Relaxed surfaces of Cu2InGaTe2Se2 (C2)

Miller indices refer to the conventional cell with roughly a = 8.5 Å, b = 12.0 Å, c = 6.0 Å, beta = 134.8°. A slab's termination, or an adsorbate's site, needn't be the most stable one. Unless it was free, the lattice is the bulk crystal's, which may come from another functional.

A (20-1) slab (6 Cu, 3 Ga, 3 In, 6 Se and 6 Te atoms), relaxed in r2SCAN+rVV10 with the first 8 atoms held:
24
Lattice="7.205 0 0 -2.3657 6.8055 0 0 0 24.9276" pbc="T T F"
Te 5.896 0.999 11.338
Ga 3.448 0.104 11.499
Cu 5.812 3.547 11.499
Te 1.041 4.304 11.66
In 7.178 0.009 13.583
Se 2.425 0.967 13.576
Cu 2.445 3.374 13.583
Se 4.712 4.183 13.59
Te 5.89 0.856 7.056
Te 1.097 4.377 7.08
Ga -1.031 3.182 7.958
Cu 1.43 6.71 8.01
Cu 7.078 0.122 9.212
In 2.406 3.457 9.367
Se 2.227 0.819 9.503
Se 4.835 4.47 9.484
Te 1.131 4.485 15.517
Ga 5.93 3.496 15.618
Cu 3.259 0.281 15.781
Te 5.799 0.896 15.836
In 2.708 2.99 17.191
Cu -1.957 6.609 17.17
Se 4.917 4.299 17.653
Se 2.399 0.637 17.989

A (10-1) slab (16 Cu, 8 Ga, 8 In, 16 Se and 16 Te atoms), relaxed in r2SCAN+rVV10:
64
Lattice="5.9057 0 0 0 23.4872 0 0 0 25.9825" pbc="T T F"
Te 4.093 10.878 7.184
Te 4.095 22.623 7.187
Se 2.147 0.922 7.358
Se 2.144 12.663 7.354
In 4.645 4.521 8.365
In 4.642 16.265 8.365
Cu 0.211 0.045 8.575
Cu 0.209 11.786 8.573
Cu 2.861 2.418 8.98
Ga 3.425 9.191 9.039
Cu 2.859 14.161 8.974
Ga 3.429 20.936 9.041
Te 1.488 4.328 9.914
Se 4.465 7.276 9.908
Te 1.488 16.071 9.912
Se 4.468 19.018 9.908
Se 4.769 1.478 10.091
Te 1.263 10.068 10.117
Se 4.766 13.22 10.088
Te 1.265 21.812 10.117
Cu 2.961 5.99 11.295
Cu 2.962 17.73 11.295
In 2.974 0.088 11.511
In 2.974 11.829 11.51
Ga 0.189 2.864 11.628
Cu 5.72 8.512 11.565
Ga 0.188 14.605 11.622
Cu 5.723 20.257 11.566
Te 4.281 4.331 12.825
Se 1.509 7.295 12.789
Te 4.282 16.071 12.824
Se 1.513 19.04 12.789
Te 4.572 10.2 13.12
Te 4.574 21.945 13.119
Se 1.438 1.423 13.156
Se 1.438 13.167 13.154
Ga 2.758 8.733 14.319
Ga 2.76 20.48 14.319
Cu 3.133 2.642 14.378
In 5.88 5.958 14.435
Cu 3.133 14.384 14.379
In 5.88 17.704 14.43
Cu 5.891 0.117 14.65
Cu 5.893 11.862 14.647
Te 1.684 4.196 15.828
Te 1.686 15.943 15.823
Se 4.084 7.348 15.854
Se 4.089 19.094 15.853
Se 4.388 1.407 16.036
Te 1.459 10.199 16.029
Se 4.388 13.148 16.036
Te 1.462 21.945 16.032
Ga 5.43 3.319 16.91
Ga 5.431 15.062 16.902
Cu 0.089 8.286 16.965
Cu 0.091 20.033 16.967
Cu 2.738 5.914 17.371
Cu 2.739 17.661 17.368
In 4.206 10.39 17.581
In 4.213 22.136 17.578
Se 0.802 6.793 18.589
Se 0.804 18.536 18.587
Te 4.759 5.008 18.761
Te 4.76 16.75 18.754

A (11-1) slab (6 Cu, 3 Ga, 3 In, 6 Se and 6 Te atoms), relaxed in r2SCAN+rVV10 with the first 10 atoms held:
24
Lattice="5.9057 0 0 -2.9475 6.5697 0 0 0 29.5117" pbc="T T F"
Se -1.565 5.819 11.807
Cu 2.948 3.959 12.437
Te 4.265 1.827 12.935
Cu -0.005 6.323 13.623
Se 1.555 4.565 14.305
In -0.011 2.58 15.042
Te 1.619 0.441 15.697
Ga 2.942 5.062 16.288
Se 4.33 3.175 17.074
Cu 2.937 1.316 17.705
Te -1.268 4.418 7.16
Cu 2.965 5.849 8.13
Cu 3.426 2.89 8.723
Se 4.435 0.668 9.16
In -0.221 5.201 9.608
Te 1.575 3.168 10.402
Ga 0.032 1.137 11.056
Te 1.344 5.758 18.22
Cu -0.168 3.814 18.96
Se 1.405 1.969 19.449
In 3.019 6.415 20.351
Ga 3.294 2.267 20.863
Te -1.228 4.378 21.236
Se 4.16 0.494 22.084

A (110) slab (6 Cu, 3 Ga, 3 In, 6 Se and 6 Te atoms), relaxed in r2SCAN+rVV10 with the first 11 atoms held:
24
Lattice="5.8933 0 0 2.9413 6.5725 0 0 0 29.7447" pbc="T T F"
Se 1.389 0.763 11.4
Cu 5.883 2.62 12.023
Te 7.282 4.717 12.446
Ga 2.936 0.197 13.241
Se 4.483 2.013 13.884
In 2.931 4.004 14.632
Te 4.473 6.184 15.363
Cu 5.877 1.584 15.849
Se 7.272 3.417 16.676
Cu 5.872 5.274 17.299
Te 4.33 0.798 17.722
Te 1.329 2.008 7.102
Ga 6.361 3.893 8.531
Se 7.523 5.954 8.553
In 2.885 1.238 9.253
Te 4.39 3.479 10.115
Cu 2.917 5.542 10.564
Ga 2.875 2.799 18.532
Se 4.384 4.684 19.092
In 5.79 0.078 19.992
Te 1.426 2.331 20.682
Cu 6.06 4.724 20.714
Cu 3.029 0.689 21.48
Se 7.549 5.821 22.133

A (001) slab (6 Cu, 3 Ga, 3 In, 6 Se and 6 Te atoms), relaxed in r2SCAN+rVV10 with the first 8 atoms held:
24
Lattice="7.2006 0 0 -2.3758 6.7974 0 0 0 24.9525" pbc="T T F"
Se -1.223 5.975 11.345
Cu 3.395 0.151 11.46
Ga 5.863 3.51 11.46
Se 3.574 2.588 11.575
In 7.183 0.023 13.548
Cu 2.448 3.384 13.548
Te 2.188 5.926 13.489
Te -0.037 2.791 13.607
Se -1.362 6.051 7.105
Se 3.448 2.602 7.213
Ga 2.985 0.292 7.808
Cu 5.458 3.836 7.812
Cu -2.166 6.728 9.24
Te -0.214 2.503 9.325
In 2.367 3.49 9.417
Te 2.441 6.243 9.419
Se 3.678 2.603 15.468
Ga 3.478 0.162 15.654
Se -1.166 5.963 15.702
Cu -1.145 3.438 15.856
Cu 6.915 0.343 17.045
In 1.848 3.588 17.004
Te 2.326 6.184 17.812
Te -0.35 2.575 18.133

A (120) slab (10 Cu, 5 Ga, 5 In, 10 Se and 10 Te atoms), relaxed in r2SCAN+rVV10 with the first 8 atoms held:
40
Lattice="5.8933 0 0 -0.0213 16.6559 0 0 0 22.9302" pbc="T T F"
Te 1.388 6.285 11.334
Cu 5.888 0.203 11.39
Ga 5.877 8.483 11.438
Se 1.531 10.409 11.473
Se 1.389 2.204 11.594
Cu 5.883 4.162 11.596
In 5.872 12.535 11.551
Te 1.521 14.834 11.554
Te 1.719 10.67 6.911
Te 1.423 2.128 7.012
Se 1.613 6.307 7.214
Se 1.602 14.782 7.364
Ga 0.442 4.349 7.852
In 0.443 8.55 7.909
Cu 0.598 12.705 7.871
Cu 0.412 0.026 7.984
Te 4.352 12.471 9.228
Cu 2.915 6.531 9.284
Cu 2.648 10.472 9.301
Ga 2.937 14.68 9.294
In 2.896 2.019 9.406
Se 4.469 16.635 9.447
Te 4.395 4.415 9.507
Se 4.304 8.523 9.511
Te 4.281 0.046 13.409
Ga 2.954 2.345 13.537
Se 4.437 4.245 13.495
Cu 2.744 10.558 13.614
In 2.851 6.386 13.745
Te 4.491 8.643 13.651
Se 4.286 12.585 13.669
Cu 2.829 14.58 13.759
Cu 0.332 4.382 15.001
In 0.551 16.649 15.05
Ga 0.326 12.444 15.086
Cu 0.586 8.348 15.177
Te 1.667 2.388 15.824
Se 1.427 6.27 15.841
Se 1.536 14.405 15.802
Te 1.635 10.489 15.933

A (12-1) slab (10 Cu, 5 Ga, 5 In, 10 Se and 10 Te atoms), relaxed in r2SCAN+rVV10 with the first 8 atoms held:
40
Lattice="5.9057 0 0 0.0212 16.6384 0 0 0 22.8656" pbc="T T F"
Cu 0.016 12.299 11.33
Te 1.339 14.484 11.333
Ga 0.005 4.028 11.378
Te 1.64 6.063 11.435
Se 1.576 10.416 11.419
Cu 0 0.026 11.536
Se 1.393 1.989 11.527
In 0.011 8.3 11.49
Te 1.479 2.035 6.847
Te 1.619 10.152 6.934
Se 1.6 5.99 7.2
Se 1.717 14.407 7.352
Cu 0.666 16.478 7.721
Ga 0.553 7.949 7.808
Cu 0.409 4.076 7.868
In 0.563 12.296 8.321
In 2.806 2.133 9.221
Cu 2.941 6.071 9.205
Te 4.309 8.275 9.215
Cu 2.741 10.421 9.265
Ga 3.075 14.544 9.344
Te 4.63 16.59 9.335
Se 4.502 4.176 9.376
Se 4.217 12.343 9.557
Se 4.354 0.062 13.391
Cu 2.821 2.013 13.506
Te 4.31 4.121 13.475
Se 4.324 8.187 13.575
Ga 2.917 10.208 13.583
Te 4.658 12.211 13.552
In 3.013 14.398 13.554
Cu 2.791 6.246 13.734
Ga 0.331 16.573 14.833
In 0.669 4.327 15.035
Cu 0.343 8.255 14.952
Cu 0.653 12.492 15.162
Se 1.437 14.628 15.652
Te 1.678 1.85 15.838
Se 1.635 6.485 15.811
Te 1.631 10.282 15.779

A (20-1) slab (12 Cu, 6 Ga, 6 In, 12 Se and 12 Te atoms), relaxed in r2SCAN+rVV10:
48
Lattice="8.3507 0 0 0 11.7436 0 0 0 26.8572" pbc="T T F"
Se 2.326 10.287 7.014
Se 6.195 10.361 7.388
Cu 4.135 11.362 7.927
In 0.225 10.947 8.221
Te 8.305 1.954 9.035
Te 3.958 7.334 9.046
Te 8.309 7.475 8.96
Te 4.263 1.844 9.077
Cu 2.02 9.073 9.141
Ga 6.023 8.799 9.243
Ga 2.106 2.87 10.054
Cu 6.278 2.892 10.116
Cu 8.295 0.131 11.01
Cu 4.129 6.1 11.213
Se 1.992 10.471 11.235
In 4.296 0.067 11.348
In 8.313 6.087 11.32
Se 6.427 10.298 11.274
Se 2.198 4.665 11.566
Se 6.091 4.681 11.57
Te 8.307 1.693 13.174
Te 4.2 7.616 13.252
Ga 2.061 9.145 13.3
Cu 6.303 9.074 13.367
Cu 2.004 3.202 13.491
Te 4.107 1.744 13.605
Ga 6.246 3.273 13.557
Te 0 7.565 13.683
Se 6.109 10.537 15.291
Se 2.216 10.553 15.288
In 8.345 0.216 15.537
In 4.011 5.938 15.509
Cu 4.178 0.228 15.645
Se 1.88 4.426 15.583
Se 6.315 4.599 15.623
Cu 0.012 6.002 15.847
Cu 2.029 8.763 16.741
Ga 6.201 8.742 16.803
Ga 2.284 2.928 17.614
Cu 6.287 3.201 17.717
Te 4.349 1.462 17.811
Te 4.044 7.715 17.78
Te 0.002 7.826 17.822
Te 8.349 1.603 17.897
In 8.082 5.075 18.636
Cu 4.172 5.49 18.931
Se 2.113 4.489 19.469
Se 5.981 4.416 19.843
